Relaxed structures: Im-3m Na(110) on Fm-3m Ir(111)

4 cells of Na(110) on 8 of Ir(111), with [1-11] along [2-31]; the film is strained by +4.2% and −1.3% in the plane and −0.9% along its normal. The learned potential PET-MAD placed the film on the substrate, for up to three pairs of terminations. DFT then relaxed up to 6 Å on each side of the interface, with the rest of the substrate held and the rest of the film rigid, and the same atoms of each slab alone.

The interface (Ir48Na16), relaxed in r2SCAN+rVV10:
64
Lattice="-1.355 7.0409 0 -6.7751 -2.347 0 0 0 35.84" pbc="T T F"
Ir -5.416 -1.566 6.682
Ir -6.771 0.781 6.682
Ir -4.061 0.781 6.682
Ir -1.351 0.781 6.682
Ir -5.416 3.128 6.682
Ir -2.706 3.128 6.682
Ir -4.061 5.475 6.682
Ir -1.351 5.475 6.682
Ir -6.772 -0.784 8.846
Ir -4.062 -0.784 8.846
Ir -5.417 1.563 8.846
Ir -2.707 1.563 8.846
Ir -6.772 3.91 8.846
Ir -4.062 3.91 8.846
Ir -1.352 3.91 8.846
Ir -2.707 6.257 8.846
Ir -5.42 0 11.048
Ir -2.71 0 11.048
Ir 0 0 11.048
Ir -6.775 2.347 11.048
Ir -4.065 2.347 11.048
Ir -1.355 2.347 11.048
Ir -5.42 4.694 11.048
Ir -2.71 4.694 11.048
Ir -5.413 -1.566 13.259
Ir -6.769 0.779 13.257
Ir -4.06 0.778 13.257
Ir -1.351 0.779 13.259
Ir -5.416 3.129 13.257
Ir -2.706 3.127 13.258
Ir -4.06 5.475 13.262
Ir -1.351 5.476 13.259
Ir -1.361 3.911 15.446
Ir -6.772 -0.788 15.46
Ir -4.067 -0.779 15.477
Ir -5.421 1.573 15.459
Ir -2.713 1.562 15.471
Ir -6.78 3.921 15.473
Ir -4.071 3.909 15.46
Ir -2.716 6.265 15.484
Ir -5.426 0.02 17.623
Ir -6.804 2.353 17.606
Ir -1.336 2.353 17.604
Ir -5.414 4.688 17.643
Ir -2.709 4.67 17.612
Ir -6.774 -2.341 17.667
Ir -2.722 0.005 17.662
Ir -4.072 2.352 17.65
Na -5.182 -1.242 20.221
Na -2.374 2.171 20.224
Na -5.78 2.3 20.233
Na -2.782 5.846 20.216
Na -4.318 4.001 23.22
Na -3.659 0.463 23.25
Na -7.383 1.013 23.256
Na -8.037 4.543 23.32
Na -5.173 -1.013 26.242
Na -2.124 1.921 26.242
Na -5.851 2.507 26.242
Na -2.802 5.441 26.242
Na -3.649 0.458 29.172
Na -7.375 1.044 29.172
Na -4.326 3.978 29.172
Na -8.053 4.565 29.172

The strained slab of Im-3m Na(110) alone (Na16), relaxed in r2SCAN+rVV10:
16
Lattice="-1.355 7.0409 0 -6.7751 -2.347 0 0 0 22.4" pbc="T T F"
Na -5.174 -1.006 6.926
Na -2.127 1.925 6.925
Na -5.851 2.513 6.915
Na -2.803 5.444 6.924
Na -3.646 0.449 9.696
Na -7.371 1.046 9.692
Na -4.326 3.969 9.693
Na -8.053 4.563 9.696
Na -5.173 -1.011 12.643
Na -2.124 1.923 12.643
Na -5.851 2.509 12.643
Na -2.802 5.443 12.643
Na -3.649 0.46 15.573
Na -7.375 1.047 15.573
Na -4.326 3.98 15.573
Na -8.053 4.567 15.573
